Relaxed structures from a DFT study of Ru substituting for Al at the metastable form of the coincidence interface of RuAl(110) with O-terminated α-quartz SiO2(0001)

They can include metastable forms and reference structures, such as a clean host or a free molecule. Learned potentials proposed many of the starting structures, and made any amorphous part.

A periodic cell (Al65O72Ru67Si30), relaxed in r2SCAN with the first 38 atoms held:
234
Lattice="0 8.4365 0 -14.9137 0 0 -0.3775 -0.368 24.6038" pbc="T T T"
Si -12.149 1.539 21.187
Si -7.109 1.477 21.15
Si -4.589 5.694 21.161
Si -9.642 5.775 21.164
Si -2.191 1.655 21.312
Si -14.53 5.957 21.252
O -5.841 2.028 22.003
O -3.254 6.054 22.018
O -13.243 0.809 22.143
O -10.845 1.827 22.109
O -10.687 4.999 22.146
O -5.65 5.104 22.238
O -13.221 6.101 22.187
O -8.434 6.204 22.179
O -8.008 0.705 22.294
O -0.905 1.721 22.322
O -3.345 1.263 22.426
O -0.666 5.483 22.448
Al -5.066 1.272 23.49
Al -14.29 1.354 23.508
Al -2.251 5.518 23.451
Ru -9.938 3.483 23.61
Ru -6.444 3.463 23.625
Al -11.145 5.762 23.739
Ru -9.379 7.643 23.668
Ru -12.75 7.711 23.694
Ru -3.587 7.673 23.72
Al -10.987 1.09 23.755
Al -8.199 1.656 23.828
Ru -0.695 3.489 23.822
Al -8.128 5.328 23.751
Al -14.022 5.457 23.793
Ru -6.732 7.784 23.785
Al -2.129 1.328 23.922
Ru -3.637 3.45 23.909
Al -5.231 5.747 23.873
Ru -0.716 7.587 23.914
Ru -12.616 3.34 23.998
Ru -6.241 1.721 1.11
Ru -12.249 1.82 1.059
Ru -3.239 5.916 1.119
Ru -9.245 5.963 1.142
Ru -9.263 1.733 1.188
Ru -0.246 1.709 1.208
Ru -3.336 1.763 1.194
Al -7.765 3.847 1.17
Ru -12.219 5.933 1.183
Ru -6.3 5.97 1.185
Ru -0.344 6.012 1.15
Al -10.743 8.056 1.162
Al -4.756 8.06 1.204
Al -1.746 3.823 1.302
Al -13.819 3.899 1.331
Al -10.639 3.881 1.316
Al -4.84 3.871 1.256
Al -13.657 8.067 1.269
Al -7.782 8.073 1.263
Al -1.854 8.111 1.284
Al -13.695 1.738 3.328
Al -10.77 1.749 3.307
Al -7.736 1.725 3.292
Al -1.796 1.735 3.311
Al -4.812 1.75 3.315
Ru -9.225 3.833 3.342
Ru -3.29 3.842 3.334
Ru -12.236 3.856 3.34
Ru -6.292 3.864 3.305
Al -13.74 5.965 3.31
Al -10.72 5.953 3.306
Al -7.801 5.977 3.302
Al -4.744 5.954 3.265
Al -1.802 5.964 3.314
Ru -12.216 8.063 3.315
Ru -9.275 8.082 3.313
Ru -6.259 8.061 3.316
Ru -3.298 8.075 3.315
Ru -0.298 8.07 3.332
Ru -0.313 3.846 3.381
Ru -6.267 1.749 5.439
Ru -0.3 1.742 5.431
Ru -9.26 1.768 5.441
Ru -3.3 1.752 5.425
Al -10.784 3.843 5.436
Al -7.726 3.853 5.429
Al -4.787 3.854 5.42
Ru -12.234 5.955 5.422
Ru -6.257 5.97 5.367
Ru -3.278 5.96 5.419
Ru -0.324 5.956 5.428
Al -13.73 8.062 5.441
Al -10.75 8.069 5.427
Al -7.792 8.074 5.402
Al -4.743 8.078 5.402
Al -1.806 8.076 5.428
Ru -12.245 1.737 5.454
Al -1.81 3.848 5.475
Al -13.709 3.85 5.465
Ru -9.263 5.929 5.454
Al -7.687 5.99 7.436
Al -4.779 5.966 7.445
Ru -6.21 8.103 7.449
Al -10.789 1.724 7.536
Al -7.745 1.74 7.517
Al -1.814 1.758 7.485
Al -13.757 5.953 7.468
Al -10.771 5.965 7.536
Ru -9.298 8.062 7.548
Ru -3.273 8.079 7.549
Ru -0.344 8.062 7.545
Al -13.746 1.736 7.567
Al -4.762 1.768 7.601
Ru -9.247 3.841 7.581
Ru -0.28 3.845 7.562
Ru -6.301 3.852 7.594
Ru -3.335 3.857 7.551
Al -1.809 5.958 7.593
Ru -12.256 8.044 7.568
Ru -12.186 3.856 7.675
Al -7.677 8.141 9.341
Al -1.82 3.975 9.498
Al -13.792 8.119 9.54
Ru -6.186 6.016 9.624
Ru -9.135 6.117 9.613
Al -4.745 8.173 9.602
Ru -9.334 1.702 9.67
Al -13.817 3.748 9.721
Al -4.838 3.823 9.705
Ru -7.895 3.968 9.672
Ru -12.383 5.899 9.717
Ru -3.434 5.969 9.697
Al -1.82 7.962 9.668
Al -10.956 8.064 9.729
Ru -0.458 1.728 9.781
Ru -12.255 1.759 9.773
Ru -6.309 1.772 9.791
Ru -3.158 1.778 9.787
Ru -10.537 3.973 9.778
Ru -0.197 5.943 9.805
Ru -10.687 5.875 11.495
Ru -9.112 7.998 11.524
Ru -6.797 8.222 11.551
Al -7.839 2.467 11.677
Ru -12.068 3.645 11.672
Al -1.869 5.73 11.686
Al -13.845 1.278 11.832
Ru -10.702 1.693 11.828
Al -4.674 1.651 11.792
Al -1.272 2.706 11.852
Al -7.099 5.636 11.884
Al -13.424 6.356 12.099
O -2.146 4.095 12.688
O -4.963 0.184 12.791
O -7.349 4.139 12.796
O -14.332 8.109 12.761
O -4.441 2.831 13.041
O -13.449 4.704 12.954
O -10.211 0.209 13.119
O -8.953 2.385 13.11
O -14.771 2.454 13.086
O -11.955 6.72 13.106
O -1.688 6.759 13.064
O -6.63 6.713 13.249
Si -3.361 3.708 13.788
Si -0.695 7.759 13.794
Si -13.951 3.576 14.003
Si -8.338 3.59 13.988
Si -5.804 7.906 13.986
Si -11.166 7.745 14.06
O -1.558 0.58 14.366
O -4.059 5.001 14.434
O -9.423 4.647 14.534
O -6.832 0.529 14.654
O -12.215 0.275 14.818
O -12.78 2.831 14.858
O -2.6 2.902 14.964
O -14.888 4.387 15.034
O -14.904 7.057 15.076
O -7.442 3.061 15.219
O -10.207 7.045 15.159
O -4.865 7.35 15.171
Si -1.998 1.555 15.592
Si -12.202 1.59 15.746
Si -4.386 5.914 15.723
Si -7.004 1.624 15.822
Si -9.558 5.705 15.764
Si -14.553 5.724 15.892
O -10.697 1.858 16.284
O -12.99 5.787 16.29
O -0.678 1.925 16.438
O -8.09 5.947 16.382
O -3.091 0.939 16.617
O -5.6 1.826 16.581
O -3.021 6.125 16.551
O -5.54 5.279 16.676
O -8.173 1.131 16.815
O -10.537 5.151 16.93
O -13.14 1.294 17.027
O -0.506 5.622 17.238
Si -9.632 1.417 17.438
Si -6.957 5.485 17.447
Si -4.417 1.236 17.5
Si -12.001 5.478 17.534
Si -14.621 1.472 17.636
Si -2.035 5.666 17.73
O -4.868 -0.149 18.186
O -10.061 0.039 18.163
O -7.387 4.111 18.196
O -2.442 4.2 18.245
O -15.166 0.092 18.272
O -12.539 4.187 18.336
O -9.545 2.623 18.509
O -11.976 6.741 18.543
O -6.85 6.648 18.565
O -4.15 2.302 18.688
O -14.59 2.595 18.796
O -2.092 6.726 18.946
Si -8.484 3.573 19.271
Si -5.906 7.729 19.293
Si -11.032 7.829 19.281
Si -3.397 3.547 19.361
Si -13.558 3.644 19.463
Si -1.115 7.89 19.476
O -6.782 0.491 19.915
O -11.912 0.586 19.906
O -4.415 4.65 19.933
O -9.238 4.835 19.92
O -14.423 4.848 20.099
O -2.062 0.555 20.164
O -7.822 2.755 20.482
O -10.227 7.125 20.485
O -5.102 7.074 20.514
O -2.496 3.067 20.623
O -15.017 7.336 20.6
O -12.734 2.946 20.651

A periodic cell (Al65O72Ru67Si30), relaxed in r2SCAN with the first 38 atoms held:
234
Lattice="0 8.4365 0 -14.9137 0 0 -0.3775 -0.368 24.6038" pbc="T T T"
Si -12.149 1.539 21.187
Si -7.109 1.477 21.15
Si -4.589 5.694 21.161
Si -9.642 5.775 21.164
Si -2.191 1.655 21.312
Si -14.53 5.957 21.252
O -5.841 2.028 22.003
O -3.254 6.054 22.018
O -13.243 0.809 22.143
O -10.845 1.827 22.109
O -10.687 4.999 22.146
O -5.65 5.104 22.238
O -13.221 6.101 22.187
O -8.434 6.204 22.179
O -8.008 0.705 22.294
O -0.905 1.721 22.322
O -3.345 1.263 22.426
O -0.666 5.483 22.448
Al -5.066 1.272 23.49
Al -14.29 1.354 23.508
Al -2.251 5.518 23.451
Ru -9.938 3.483 23.61
Ru -6.444 3.463 23.625
Al -11.145 5.762 23.739
Ru -9.379 7.643 23.668
Ru -12.75 7.711 23.694
Ru -3.587 7.673 23.72
Al -10.987 1.09 23.755
Al -8.199 1.656 23.828
Ru -0.695 3.489 23.822
Al -8.128 5.328 23.751
Al -14.022 5.457 23.793
Ru -6.732 7.784 23.785
Al -2.129 1.328 23.922
Ru -3.637 3.45 23.909
Al -5.231 5.747 23.873
Ru -0.716 7.587 23.914
Ru -12.616 3.34 23.998
Ru -6.242 1.72 1.113
Ru -12.245 1.82 1.061
Ru -3.241 5.912 1.115
Ru -9.244 5.961 1.143
Ru -0.34 6.012 1.147
Ru -9.261 1.732 1.19
Ru -0.244 1.707 1.206
Ru -3.337 1.764 1.192
Al -7.765 3.846 1.172
Ru -12.216 5.93 1.184
Ru -6.299 5.968 1.185
Al -10.741 8.054 1.163
Al -4.756 8.059 1.206
Al -1.739 3.822 1.3
Al -13.815 3.897 1.333
Al -10.636 3.878 1.322
Al -4.846 3.869 1.259
Al -13.651 8.066 1.269
Al -7.781 8.071 1.265
Al -1.857 8.109 1.281
Al -13.688 1.733 3.325
Al -7.735 1.721 3.3
Al -4.81 1.749 3.318
Al -1.798 1.732 3.303
Al -10.762 1.753 3.31
Ru -3.287 3.84 3.324
Ru -6.298 3.861 3.314
Al -10.717 5.947 3.31
Al -13.73 5.966 3.311
Al -7.799 5.979 3.303
Al -4.748 5.952 3.267
Al -1.801 5.961 3.299
Ru -12.205 8.062 3.315
Ru -9.275 8.079 3.314
Ru -6.258 8.061 3.319
Ru -3.299 8.072 3.316
Ru -0.297 8.068 3.323
Ru -9.218 3.832 3.355
Ru -0.305 3.842 3.383
Ru -12.232 3.854 3.353
Ru -9.254 1.748 5.446
Ru -3.294 1.742 5.424
Ru -0.301 1.743 5.416
Al -4.765 3.853 5.401
Ru -0.325 5.946 5.41
Ru -12.223 5.962 5.434
Ru -6.262 5.96 5.373
Ru -3.268 5.96 5.404
Al -13.741 8.058 5.422
Al -10.734 8.065 5.442
Al -7.782 8.072 5.414
Al -4.748 8.073 5.407
Al -1.796 8.074 5.425
Ru -12.236 1.723 5.453
Ru -6.263 1.754 5.451
Al -13.69 3.847 5.482
Al -10.768 3.843 5.459
Al -7.749 3.849 5.464
Al -1.814 3.841 5.466
Ru -9.257 5.942 5.457
Al -13.777 5.963 7.436
Al -4.759 5.973 7.417
Al -13.764 1.732 7.522
Al -10.767 1.743 7.527
Al -7.745 1.729 7.523
Al -1.805 1.749 7.486
Ru -3.32 3.853 7.55
Al -7.689 5.976 7.463
Ru -6.212 8.089 7.468
Ru -3.26 8.072 7.544
Ru -0.33 8.056 7.546
Al -4.741 1.748 7.6
Ru -9.231 3.839 7.609
Ru -6.235 3.847 7.574
Ru -0.297 3.841 7.551
Al -10.734 5.944 7.567
Al -1.8 5.955 7.584
Ru -12.235 8.048 7.565
Ru -9.326 8.038 7.608
Ru -12.221 3.874 7.689
Al -7.676 8.096 9.364
Al -1.808 3.964 9.499
Al -13.764 8.089 9.54
Ru -9.305 1.637 9.637
Ru -7.724 3.971 9.631
Al -4.711 8.195 9.604
Ru -12.263 1.711 9.692
Al -13.876 3.707 9.717
Al -4.797 3.775 9.712
Ru -12.444 5.846 9.68
Ru -9.054 6.014 9.729
Ru -6.06 6.02 9.661
Ru -3.431 5.957 9.687
Al -1.813 7.951 9.667
Ru -6.294 1.749 9.781
Ru -0.42 1.694 9.785
Ru -3.129 1.771 9.809
Al -10.519 3.843 9.791
Ru -0.193 5.936 9.813
Ru -10.946 7.96 9.878
Ru -10.771 5.966 11.46
Ru -6.731 8.173 11.541
Al -7.905 2.46 11.629
Ru -12.167 3.64 11.6
Ru -9.055 8.044 11.56
Ru -10.845 1.603 11.718
Al -1.879 5.725 11.689
Al -4.654 1.635 11.805
Al -1.315 2.67 11.849
Al -13.825 1.3 11.872
Al -7.004 5.592 11.899
Al -13.475 6.358 12.122
O -2.166 4.089 12.678
O -4.937 0.17 12.811
O -7.353 4.108 12.787
O -14.348 8.109 12.77
O -13.506 4.705 12.933
O -9.06 2.442 13.033
O -4.465 2.835 13.046
O -10.269 0.209 13.082
O -14.821 2.445 13.104
O -11.998 6.704 13.136
O -1.7 6.753 13.069
O -6.607 6.683 13.272
Si -3.376 3.711 13.785
Si -0.714 7.757 13.802
Si -13.978 3.571 13.991
Si -8.388 3.584 13.952
Si -5.798 7.895 13.997
Si -11.192 7.747 14.06
O -1.583 0.573 14.373
O -4.066 5.009 14.434
O -9.435 4.674 14.51
O -6.849 0.512 14.642
O -12.232 0.278 14.825
O -12.795 2.836 14.844
O -2.612 2.905 14.959
O -14.897 4.387 15.038
O -14.919 7.056 15.082
O -10.203 7.067 15.145
O -7.513 3.025 15.187
O -4.869 7.355 15.197
Si -2.016 1.558 15.593
Si -12.216 1.602 15.741
Si -9.563 5.72 15.749
Si -4.392 5.911 15.731
Si -7.033 1.611 15.806
Si -14.562 5.722 15.895
O -10.708 1.866 16.279
O -12.998 5.793 16.29
O -0.697 1.924 16.441
O -8.096 5.951 16.376
O -3.114 0.95 16.615
O -5.627 1.831 16.561
O -3.028 6.119 16.56
O -5.55 5.269 16.675
O -8.188 1.114 16.813
O -10.545 5.163 16.914
O -13.153 1.309 17.024
O -0.511 5.618 17.244
Si -9.646 1.414 17.433
Si -6.967 5.482 17.444
Si -4.445 1.244 17.489
Si -12.007 5.478 17.529
Si -14.633 1.476 17.635
Si -2.038 5.66 17.736
O -4.891 -0.141 18.177
O -10.081 0.035 18.154
O -7.402 4.107 18.186
O -2.447 4.194 18.247
O -15.17 0.092 18.272
O -12.543 4.182 18.327
O -9.553 2.616 18.509
O -11.983 6.732 18.55
O -6.856 6.639 18.567
O -4.178 2.311 18.679
O -14.599 2.597 18.798
O -2.094 6.722 18.952
Si -8.492 3.568 19.269
Si -5.914 7.726 19.291
Si -11.039 7.825 19.281
Si -3.409 3.543 19.358
Si -13.559 3.643 19.459
Si -1.117 7.888 19.476
O -6.79 0.484 19.919
O -11.916 0.581 19.909
O -4.421 4.65 19.933
O -9.242 4.831 19.921
O -14.42 4.848 20.099
O -2.063 0.554 20.165
O -7.82 2.754 20.477
O -10.224 7.124 20.481
O -5.099 7.073 20.507
O -12.733 2.944 20.645
O -2.508 3.062 20.619
O -15.017 7.336 20.6

A periodic cell (Al65O72Ru67Si30), relaxed in r2SCAN with the first 38 atoms held:
234
Lattice="0 8.4365 0 -14.9137 0 0 -0.3775 -0.368 24.6038" pbc="T T T"
Si -12.149 1.539 21.187
Si -7.109 1.477 21.15
Si -4.589 5.694 21.161
Si -9.642 5.775 21.164
Si -2.191 1.655 21.312
Si -14.53 5.957 21.252
O -5.841 2.028 22.003
O -3.254 6.054 22.018
O -13.243 0.809 22.143
O -10.845 1.827 22.109
O -10.687 4.999 22.146
O -5.65 5.104 22.238
O -13.221 6.101 22.187
O -8.434 6.204 22.179
O -8.008 0.705 22.294
O -0.905 1.721 22.322
O -3.345 1.263 22.426
O -0.666 5.483 22.448
Al -5.066 1.272 23.49
Al -14.29 1.354 23.508
Al -2.251 5.518 23.451
Ru -9.938 3.483 23.61
Ru -6.444 3.463 23.625
Al -11.145 5.762 23.739
Ru -9.379 7.643 23.668
Ru -12.75 7.711 23.694
Ru -3.587 7.673 23.72
Al -10.987 1.09 23.755
Al -8.199 1.656 23.828
Ru -0.695 3.489 23.822
Al -8.128 5.328 23.751
Al -14.022 5.457 23.793
Ru -6.732 7.784 23.785
Al -2.129 1.328 23.922
Ru -3.637 3.45 23.909
Al -5.231 5.747 23.873
Ru -0.716 7.587 23.914
Ru -12.616 3.34 23.998
Ru -6.234 1.722 1.113
Ru -12.244 1.823 1.059
Ru -3.234 5.914 1.118
Ru -9.239 5.966 1.142
Ru -9.256 1.733 1.188
Ru -0.242 1.71 1.209
Ru -3.331 1.767 1.196
Al -7.758 3.848 1.167
Ru -12.213 5.932 1.181
Ru -6.294 5.971 1.185
Ru -0.338 6.014 1.151
Al -10.739 8.057 1.16
Al -4.746 8.06 1.211
Al -1.738 3.824 1.302
Al -13.814 3.901 1.331
Al -10.626 3.882 1.314
Al -4.839 3.872 1.26
Al -13.653 8.069 1.269
Al -7.771 8.075 1.262
Al -1.851 8.112 1.288
Al -13.687 1.74 3.332
Al -7.723 1.725 3.296
Al -1.787 1.738 3.32
Al -10.754 1.752 3.301
Al -4.794 1.752 3.325
Ru -9.206 3.838 3.348
Ru -3.279 3.845 3.327
Ru -12.215 3.857 3.334
Ru -6.292 3.864 3.312
Al -13.726 5.967 3.311
Al -10.712 5.955 3.303
Al -7.783 5.985 3.3
Al -4.739 5.958 3.271
Al -1.787 5.966 3.314
Ru -12.205 8.067 3.311
Ru -9.263 8.084 3.304
Ru -6.247 8.067 3.318
Ru -3.284 8.077 3.33
Ru -0.286 8.072 3.339
Ru -0.301 3.846 3.378
Ru -12.215 1.73 5.441
Ru -9.242 1.766 5.435
Ru -0.287 1.763 5.449
Al -13.66 3.853 5.439
Al -10.76 3.852 5.446
Al -4.77 3.864 5.392
Ru -9.243 5.944 5.436
Ru -0.301 5.941 5.44
Ru -12.216 5.968 5.42
Ru -6.252 5.97 5.379
Ru -3.258 5.959 5.419
Al -13.723 8.068 5.446
Al -10.726 8.071 5.414
Al -7.765 8.081 5.401
Al -4.738 8.084 5.418
Al -1.782 8.083 5.438
Ru -6.249 1.761 5.451
Ru -3.283 1.765 5.451
Al -1.807 3.85 5.471
Al -7.726 3.858 5.467
Al -4.761 5.998 7.421
Al -13.701 1.726 7.534
Al -1.801 1.747 7.531
Al -10.754 1.756 7.547
Al -7.723 1.751 7.527
Ru -0.27 3.846 7.549
Al -10.737 5.947 7.527
Al -13.722 5.979 7.486
Al -7.694 5.979 7.47
Ru -12.21 8.056 7.547
Ru -9.276 8.064 7.523
Ru -6.213 8.1 7.477
Al -4.742 1.753 7.603
Ru -12.233 3.86 7.629
Ru -9.215 3.853 7.582
Ru -6.209 3.861 7.594
Ru -3.302 3.873 7.594
Al -1.789 5.98 7.566
Ru -3.253 8.089 7.566
Ru -0.312 8.069 7.574
Al -7.732 8.079 9.358
Al -13.681 8.074 9.537
Ru -1.715 3.944 9.62
Ru -7.731 3.955 9.645
Ru -6.114 6.028 9.633
Ru -3.398 5.998 9.64
Al -4.739 8.17 9.618
Ru -9.263 1.704 9.673
Ru -0.313 1.696 9.708
Al -13.795 3.8 9.715
Al -10.58 3.816 9.692
Ru -12.306 5.914 9.741
Ru -9.168 5.984 9.708
Al -1.811 8.046 9.698
Al -10.848 8.057 9.668
Ru -12.261 1.736 9.805
Ru -6.265 1.749 9.805
Ru -3.179 1.79 9.812
Al -4.774 3.831 9.757
Ru -0.231 6 9.751
Ru -6.84 8.249 11.546
Ru -10.686 5.839 11.568
Ru -9.154 8.026 11.581
Al -7.825 2.484 11.683
Al -1.476 2.681 11.726
Ru -12.042 3.748 11.7
Al -1.939 5.592 11.678
Al -13.966 1.255 11.835
Al -4.625 1.601 11.841
Ru -10.747 1.756 11.78
Al -7.174 5.662 11.859
Al -13.462 6.383 12.084
O -4.955 0.126 12.795
O -2.236 4.046 12.757
O -7.366 4.158 12.781
O -14.387 8.082 12.757
O -13.57 4.731 12.905
O -14.849 2.44 13.018
O -1.712 6.704 12.996
O -10.308 0.274 13.093
O -8.958 2.401 13.105
O -4.535 2.791 13.101
O -11.998 6.718 13.118
O -6.694 6.732 13.234
Si -3.44 3.659 13.844
Si -0.761 7.706 13.776
Si -14.03 3.559 13.937
Si -8.343 3.605 13.983
Si -5.835 7.893 13.985
Si -11.205 7.762 14.053
O -1.625 0.519 14.366
O -9.426 4.667 14.528
O -4.125 4.962 14.484
O -6.84 0.546 14.642
O -12.259 0.262 14.834
O -12.829 2.814 14.771
O -2.681 2.844 15.013
O -14.928 4.34 15.026
O -14.961 7.003 15.049
O -10.201 7.073 15.119
O -7.439 3.08 15.21
O -4.924 7.323 15.185
Si -2.046 1.497 15.6
Si -12.241 1.613 15.713
Si -9.572 5.732 15.75
Si -7.02 1.637 15.812
Si -4.428 5.902 15.754
Si -14.591 5.681 15.875
O -10.734 1.885 16.254
O -13.028 5.771 16.276
O -0.719 1.881 16.428
O -8.111 5.968 16.391
O -3.12 0.877 16.641
O -5.623 1.821 16.593
O -3.052 6.129 16.561
O -5.568 5.278 16.728
O -8.211 1.152 16.785
O -10.566 5.181 16.904
O -13.166 1.343 17.009
O -0.535 5.593 17.227
Si -9.672 1.427 17.41
Si -4.446 1.212 17.509
Si -12.031 5.484 17.519
Si -6.997 5.483 17.468
Si -14.645 1.476 17.628
Si -2.058 5.659 17.73
O -10.1 0.04 18.124
O -4.915 -0.173 18.181
O -7.432 4.096 18.184
O -2.473 4.194 18.241
O -15.155 0.089 18.279
O -12.551 4.187 18.326
O -9.583 2.611 18.508
O -12.003 6.743 18.535
O -6.898 6.627 18.607
O -4.164 2.278 18.698
O -14.617 2.607 18.783
O -2.09 6.722 18.946
Si -8.515 3.556 19.27
Si -5.934 7.712 19.303
Si -11.043 7.825 19.265
Si -3.417 3.534 19.361
Si -13.569 3.641 19.453
Si -1.114 7.887 19.476
O -6.794 0.484 19.921
O -11.91 0.581 19.91
O -4.428 4.64 19.939
O -9.256 4.819 19.927
O -14.424 4.848 20.099
O -2.061 0.554 20.164
O -7.833 2.745 20.475
O -10.22 7.117 20.459
O -5.106 7.072 20.516
O -12.744 2.937 20.637
O -2.504 3.064 20.62
O -15.02 7.336 20.605

A periodic cell (Al65O72Ru67Si30), relaxed in r2SCAN with the first 38 atoms held:
234
Lattice="0 8.4365 0 -14.9137 0 0 -0.3775 -0.368 24.6038" pbc="T T T"
Si -12.149 1.539 21.187
Si -7.109 1.477 21.15
Si -4.589 5.694 21.161
Si -9.642 5.775 21.164
Si -2.191 1.655 21.312
Si -14.53 5.957 21.252
O -5.841 2.028 22.003
O -3.254 6.054 22.018
O -13.243 0.809 22.143
O -10.845 1.827 22.109
O -10.687 4.999 22.146
O -5.65 5.104 22.238
O -13.221 6.101 22.187
O -8.434 6.204 22.179
O -8.008 0.705 22.294
O -0.905 1.721 22.322
O -3.345 1.263 22.426
O -0.666 5.483 22.448
Al -5.066 1.272 23.49
Al -14.29 1.354 23.508
Al -2.251 5.518 23.451
Ru -9.938 3.483 23.61
Ru -6.444 3.463 23.625
Al -11.145 5.762 23.739
Ru -9.379 7.643 23.668
Ru -12.75 7.711 23.694
Ru -3.587 7.673 23.72
Al -10.987 1.09 23.755
Al -8.199 1.656 23.828
Ru -0.695 3.489 23.822
Al -8.128 5.328 23.751
Al -14.022 5.457 23.793
Ru -6.732 7.784 23.785
Al -2.129 1.328 23.922
Ru -3.637 3.45 23.909
Al -5.231 5.747 23.873
Ru -0.716 7.587 23.914
Ru -12.616 3.34 23.998
Ru -6.238 1.719 1.112
Ru -12.246 1.815 1.061
Ru -3.237 5.91 1.12
Ru -9.241 5.96 1.142
Ru -9.258 1.73 1.188
Ru -0.242 1.705 1.207
Ru -3.334 1.762 1.194
Al -7.759 3.846 1.172
Ru -12.215 5.93 1.183
Ru -6.295 5.968 1.188
Ru -0.341 6.01 1.151
Al -10.736 8.053 1.16
Al -4.751 8.056 1.208
Al -1.738 3.82 1.301
Al -13.81 3.896 1.33
Al -10.64 3.877 1.312
Al -4.84 3.87 1.26
Al -13.655 8.064 1.264
Al -7.775 8.069 1.265
Al -1.855 8.107 1.289
Al -13.687 1.731 3.33
Al -10.765 1.743 3.302
Al -7.727 1.72 3.298
Al -4.805 1.744 3.322
Al -1.788 1.728 3.31
Ru -9.228 3.828 3.335
Ru -3.278 3.836 3.322
Ru -6.289 3.856 3.31
Al -10.716 5.948 3.303
Al -4.743 5.946 3.284
Al -13.731 5.959 3.31
Al -7.785 5.969 3.306
Al -1.796 5.959 3.316
Ru -12.211 8.057 3.304
Ru -9.265 8.075 3.309
Ru -6.25 8.054 3.326
Ru -3.296 8.067 3.329
Ru -0.286 8.063 3.33
Ru -0.297 3.839 3.378
Ru -12.225 3.851 3.351
Ru -9.256 1.735 5.428
Ru -3.285 1.741 5.432
Ru -0.288 1.73 5.432
Al -7.779 3.84 5.412
Al -4.747 3.849 5.386
Ru -12.223 5.94 5.422
Ru -9.253 5.943 5.435
Ru -6.255 5.936 5.412
Ru -3.261 5.95 5.438
Ru -0.308 5.945 5.425
Al -13.714 8.049 5.44
Al -10.756 8.054 5.411
Al -7.756 8.066 5.406
Al -4.752 8.063 5.425
Al -1.784 8.066 5.426
Ru -12.228 1.725 5.451
Ru -6.254 1.764 5.463
Al -13.696 3.837 5.479
Al -10.747 3.834 5.466
Al -1.792 3.834 5.452
Al -7.763 1.711 7.505
Al -1.793 1.741 7.498
Al -13.744 5.943 7.486
Al -10.737 5.92 7.533
Al -7.715 5.982 7.47
Al -4.754 5.993 7.469
Ru -9.303 8.046 7.503
Ru -0.319 8.049 7.547
Ru -6.215 8.088 7.514
Al -13.735 1.724 7.558
Al -10.754 1.744 7.552
Al -4.725 1.703 7.584
Ru -12.219 3.838 7.636
Ru -9.165 3.842 7.607
Ru -6.231 3.829 7.554
Ru -3.353 3.84 7.58
Ru -0.3 3.835 7.554
Al -1.779 5.947 7.591
Ru -12.231 8.039 7.563
Ru -3.233 8.065 7.558
Al -7.812 8.05 9.346
Al -1.801 3.933 9.511
Al -13.748 8.063 9.541
Al -4.649 8.107 9.625
Ru -9.252 1.691 9.68
Al -13.78 3.757 9.707
Al -10.569 3.799 9.694
Ru -7.566 3.901 9.669
Ru -4.927 3.857 9.666
Ru -12.306 5.883 9.718
Ru -9.142 5.931 9.707
Ru -3.379 5.922 9.679
Ru -6.174 6.064 9.676
Al -10.849 8.024 9.673
Al -1.769 7.978 9.684
Ru -12.263 1.705 9.806
Ru -6.272 1.665 9.767
Ru -0.407 1.723 9.769
Ru -3.198 1.787 9.785
Ru -0.202 5.93 9.824
Ru -6.854 -0.13 11.511
Ru -10.684 5.831 11.544
Ru -9.16 8.002 11.593
Al -7.875 2.425 11.71
Ru -12.032 3.731 11.7
Al -1.842 5.714 11.708
Al -13.908 1.264 11.843
Al -4.632 1.635 11.808
Ru -10.752 1.738 11.787
Al -1.341 2.657 11.828
Al -7.315 5.715 11.899
Al -13.504 6.349 12.078
O -2.179 4.078 12.678
O -4.976 0.151 12.759
O -7.442 4.168 12.77
O -14.386 8.113 12.773
O -13.509 4.715 12.944
O -10.312 0.256 13.097
O -14.809 2.449 13.076
O -8.989 2.376 13.143
O -4.467 2.806 13.072
O -12.022 6.734 13.081
O -1.729 6.748 13.089
O -6.72 6.75 13.255
Si -3.386 3.707 13.793
Si -0.74 7.758 13.812
Si -13.992 3.577 13.988
Si -8.382 3.602 13.994
Si -11.231 7.753 14.043
Si -5.838 7.913 13.965
O -1.603 0.584 14.372
O -4.087 5.002 14.429
O -9.469 4.651 14.549
O -6.823 0.575 14.638
O -12.271 0.272 14.825
O -12.813 2.831 14.838
O -2.615 2.919 14.976
O -14.916 4.387 15.033
O -14.943 7.062 15.092
O -10.246 7.056 15.123
O -7.452 3.095 15.211
O -4.899 7.35 15.15
Si -2.028 1.563 15.6
Si -12.237 1.598 15.739
Si -4.42 5.92 15.713
Si -7.019 1.655 15.813
Si -9.595 5.73 15.759
Si -14.586 5.721 15.895
O -10.728 1.862 16.272
O -13.024 5.795 16.297
O -0.705 1.922 16.445
O -8.126 5.976 16.379
O -3.124 0.949 16.619
O -5.629 1.853 16.6
O -3.059 6.131 16.553
O -5.578 5.289 16.664
O -8.202 1.148 16.785
O -10.567 5.181 16.932
O -13.164 1.313 17.03
O -0.541 5.612 17.238
Si -9.657 1.419 17.422
Si -6.992 5.493 17.437
Si -4.448 1.24 17.505
Si -12.033 5.487 17.539
Si -14.645 1.472 17.641
Si -2.069 5.664 17.727
O -10.083 0.033 18.14
O -4.901 -0.154 18.171
O -7.423 4.112 18.173
O -2.476 4.195 18.235
O -15.181 0.086 18.27
O -12.561 4.185 18.33
O -9.567 2.613 18.508
O -6.874 6.638 18.573
O -12.004 6.742 18.557
O -4.17 2.288 18.709
O -14.611 2.59 18.807
O -2.112 6.722 18.948
Si -8.501 3.565 19.264
Si -5.921 7.72 19.291
Si -11.039 7.827 19.276
Si -3.412 3.539 19.364
Si -13.57 3.638 19.464
Si -1.128 7.882 19.475
O -6.789 0.482 19.921
O -11.909 0.587 19.908
O -4.425 4.641 19.941
O -9.248 4.825 19.925
O -14.429 4.844 20.103
O -2.067 0.551 20.167
O -7.82 2.75 20.468
O -10.221 7.122 20.473
O -5.101 7.07 20.504
O -12.738 2.943 20.647
O -2.496 3.066 20.619
O -15.024 7.331 20.596
